Relaxed structures from a DFT study of Al on Hf's site in a stack of monoclinic HfO2(001) between Ti3AlC(001) electrodes

They can include metastable forms and reference structures, such as a clean host or a free molecule. Learned potentials proposed many of the starting structures, and made any amorphous part.

A periodic cell (Al25C16Hf59O120Ti56), relaxed in HSE06:
276
Lattice="11.465 0 0 0.1213 11.555 0 -0.1703 -0.0264 27.0617" pbc="T T T"
Al 5.242 0.033 0.035
Ti 5.6 3.123 0.022
Ti 11.229 8.725 -0.003
Al 8.376 8.853 0.041
Al 10.981 0.015 0.061
Ti 2.573 6.07 0.066
Al 5.432 5.793 0.23
Al 2.514 8.808 0.205
Al 8.268 3.11 0.251
Ti 1.051 1.586 1.827
Ti 6.851 10.232 1.847
Ti 3.895 1.578 1.86
Ti 1.095 4.426 1.892
C 2.443 0.134 1.985
C 8.187 0.105 2.031
Ti 6.753 1.546 2.022
Ti 3.901 4.407 2.027
Ti 9.707 7.317 1.961
Ti 6.877 7.374 1.977
C 5.409 8.783 2.015
Ti 4.017 10.246 2.025
Ti 9.703 10.208 1.997
Ti 9.656 1.536 2.066
C 5.357 3.007 2.104
C 11.087 3.001 2.065
Ti 9.715 4.484 2.137
C 2.522 5.885 2.116
C 8.262 5.895 2.084
Ti 1.065 7.288 2.072
Ti 3.997 7.3 2.129
C 11.149 8.777 2.053
Ti 1.121 10.239 2.095
Ti 6.803 4.47 2.234
Ti 8.106 0.035 4.094
Al 5.323 0.117 4.109
Al 11.061 0.138 4.087
Ti 2.523 0.234 4.071
Al 2.493 2.995 4.125
Ti 11.224 3.049 4.148
Ti 11.057 8.703 4.123
Al 2.562 8.762 4.106
Al 8.273 8.776 4.114
Ti 5.52 8.865 4.102
Ti 5.253 2.914 4.177
Al 8.232 2.983 4.155
Ti 2.437 5.759 4.172
Al 5.381 5.902 4.173
Al 11.125 5.889 4.171
Ti 8.323 5.993 4.205
Ti 1.133 10.221 6.009
Ti 9.662 1.531 6.121
Ti 3.966 7.347 6.15
C 2.46 0.121 6.154
C 8.196 0.108 6.163
C 11.081 3.011 6.229
Ti 6.812 4.438 6.177
C 5.418 8.784 6.165
C 11.142 8.773 6.211
Ti 9.688 10.176 6.15
Ti 4.053 10.281 6.196
Ti 6.719 1.483 6.269
Ti 1.091 1.613 6.266
C 5.374 2.985 6.269
Ti 3.895 4.404 6.277
Ti 9.703 4.487 6.253
C 2.524 5.887 6.251
C 8.239 5.903 6.349
Ti 1.062 7.294 6.278
Ti 6.884 7.386 6.283
Ti 6.858 10.228 6.345
Ti 3.913 1.546 6.396
Ti 9.691 7.341 6.425
Ti 1.07 4.448 6.465
Al 11.059 0.018 7.992
Al 8.245 2.894 8.02
Al 2.55 8.891 7.994
Al 5.38 5.886 8.092
Ti 8.306 0.162 8.245
Ti 5.356 8.632 8.239
Ti 2.261 -0.005 8.258
Al 5.314 0.071 8.334
Ti 11.085 2.697 8.326
Al 2.549 3.053 8.265
Ti 5.27 3.239 8.341
Al 11.07 5.891 8.261
Ti 11.31 8.948 8.325
Ti 2.637 6.2 8.358
Al 8.379 8.969 8.355
Ti 8.206 5.46 8.498
O 3.52 3.226 9.895
O 2.444 0.671 10.02
O 8.229 1.168 9.983
O 10.403 5.883 9.99
O 5.726 8.297 10.102
O 11.339 8.544 10.23
O 0.172 2.366 10.288
O 5.322 11.493 10.297
O 2.557 6.702 10.4
O 7.561 4.871 10.491
Hf 10.985 4.152 10.936
Hf 6.446 6.48 10.869
Hf 1.859 8.531 10.871
Hf 4.047 1.547 10.968
Hf 7.77 2.887 11.136
Hf 0.764 0.626 11.197
Hf 3.24 4.963 11.207
Hf 8.765 11.208 11.2
O 5.774 2.596 11.438
Hf 10.205 7.378 11.396
Hf 5.511 9.786 11.402
O 10.622 11.292 11.504
O 8.172 7.303 11.599
O 1.273 4.672 11.723
O 3.554 9.397 11.673
O 9.568 3.329 12.057
O 5.111 5.423 12.088
O 7.429 10.039 12.294
O 2.799 0.787 12.437
O 0.636 7.638 12.412
O 7.879 1.03 12.497
O 3.546 3.206 12.533
O 1.33 10.174 12.505
O 10.479 5.632 12.619
O 5.891 7.866 12.635
O 0.508 1.676 12.966
O 9.768 8.672 13.015
O 7.365 3.872 13.059
O 2.902 6.071 13.103
O 5.149 10.85 13.16
Hf 5.434 3.545 13.422
Hf 7.768 8.187 13.509
Hf 3.147 10.463 13.515
Hf 0.914 5.836 13.554
Hf 9.118 4.484 13.835
Hf 6.863 0.013 13.948
Hf 2.316 2.245 13.921
Hf 4.579 6.848 13.907
Hf 0.042 9.24 13.905
O 8.232 6.339 14.249
Al 10.915 1.316 14.306
O 5.777 1.744 14.266
O 3.621 8.619 14.3
O 1.311 3.987 14.365
O 10.674 11.149 14.408
O 10.027 2.781 14.83
O 5.455 5.134 14.832
O 0.905 7.48 14.94
O 7.81 9.783 14.902
O 3.061 0.561 14.998
O 3.862 3.095 15.185
O 10.84 5.393 15.206
O 6.291 7.707 15.203
O 1.714 10.018 15.183
O 8.342 0.737 15.316
O 0.827 1.711 15.529
O 8.112 4.219 15.689
O 10.396 8.868 15.687
O 3.546 6.534 15.774
O 5.857 11.185 15.791
Hf 4.789 1.398 16.139
Hf 7.184 6.021 16.106
Hf 2.602 8.315 16.142
Hf 9.462 10.673 16.145
Hf 0.213 3.76 16.152
Hf 8.51 2.405 16.526
Hf 10.888 7.079 16.547
Hf 1.638 0.047 16.61
Hf 3.984 4.713 16.552
Hf 6.322 9.361 16.555
O 6.51 2.161 16.919
O 1.97 4.38 16.939
O 4.316 9.068 16.937
O 8.888 6.721 16.955
O 11.221 11.278 17.014
O 10.405 2.713 17.472
O 5.876 5.02 17.498
O 1.316 7.321 17.538
O 8.209 9.647 17.542
O 3.528 0.38 17.564
O 8.852 0.554 17.831
O 4.259 2.843 17.788
O 11.187 5.177 17.812
O 6.632 7.473 17.816
O 2.061 9.791 17.84
O 1.264 1.208 18.314
O 8.157 3.492 18.352
O 3.62 5.707 18.413
O 10.517 8.122 18.359
O 5.954 10.347 18.419
Hf 6.162 3.152 18.746
Hf 10.727 0.83 18.763
Hf 1.614 5.441 18.775
Hf 8.506 7.782 18.787
Hf 3.968 10.067 18.799
Hf 3.011 1.823 19.193
Hf 9.874 4.175 19.165
Hf 5.358 6.468 19.194
Hf 0.773 8.759 19.216
Hf 7.691 11.083 19.2
O 6.645 1.344 19.561
O 2.037 3.601 19.551
O 4.369 8.233 19.572
O 9.062 6.029 19.683
O 11.4 10.608 19.658
O 10.765 2.504 20.052
O 1.664 7.079 20.141
O 3.893 0.142 20.161
O 6.271 4.779 20.168
O 8.581 9.406 20.177
O 9.269 0.397 20.4
O 4.697 2.731 20.369
O 7.03 7.348 20.43
O 0.148 5.018 20.462
O 2.479 9.63 20.552
O 1.93 1.465 21.042
O 8.791 3.848 20.959
O 11.142 8.41 21.007
O 6.636 10.797 21.015
O 4.35 6.16 21.052
Hf 5.541 1.01 21.36
Hf 1.006 3.303 21.358
Hf 3.409 7.934 21.45
Hf 10.299 10.285 21.424
Hf 7.929 5.657 21.45
Hf 9.229 2.043 21.742
Hf 4.854 4.327 21.816
Hf 0.23 6.633 21.828
Hf 7.099 9.001 21.86
Hf 2.47 11.232 21.926
O 2.806 3.923 22.16
O 5.09 8.72 22.248
O 7.281 1.633 22.264
O 0.517 10.89 22.402
O 11.121 2.295 22.534
O 9.737 5.968 22.537
O 2.098 6.848 22.68
O 4.236 0.036 22.795
O 6.679 4.66 22.834
O 9.065 9.234 22.791
O 5.044 2.457 22.923
O 9.565 0.23 22.973
O 7.44 7.2 22.982
O 0.543 4.731 23.16
O 2.843 9.329 23.318
O 8.852 3.144 23.595
O 11.325 7.781 23.593
O 4.438 5.333 23.674
O 6.777 10.088 23.689
O 1.941 0.749 23.823
Hf 2.488 4.89 23.948
Hf -0.065 0.832 23.974
Hf 6.971 2.54 24.133
Hf 9.318 7.416 24.056
Hf 4.791 9.781 24.141
Hf 3.765 1.594 24.34
Hf 10.315 4.25 24.32
Hf 6.152 6.186 24.447
Hf 8.645 10.681 24.431
Hf 1.592 8.137 24.509
O 5.366 7.998 24.919
O 7.621 0.815 25.001
O 2.652 3.215 25.04
O 8.195 5.996 25.037
O 11.129 2.578 25.084
O 2.284 6.42 25.205
O 5.344 2.358 25.343
O 10.623 11.188 25.311
O 8.981 8.846 25.424
O 4.256 11.456 25.427
Ti 7.878 0.408 27.036
Al 2.391 3.036 26.97
Ti 10.849 3.024 26.986
Ti 7.974 5.69 26.997
Al 10.885 5.831 26.973
Ti 5.167 8.469 26.959
Ti 2.524 11.423 26.968
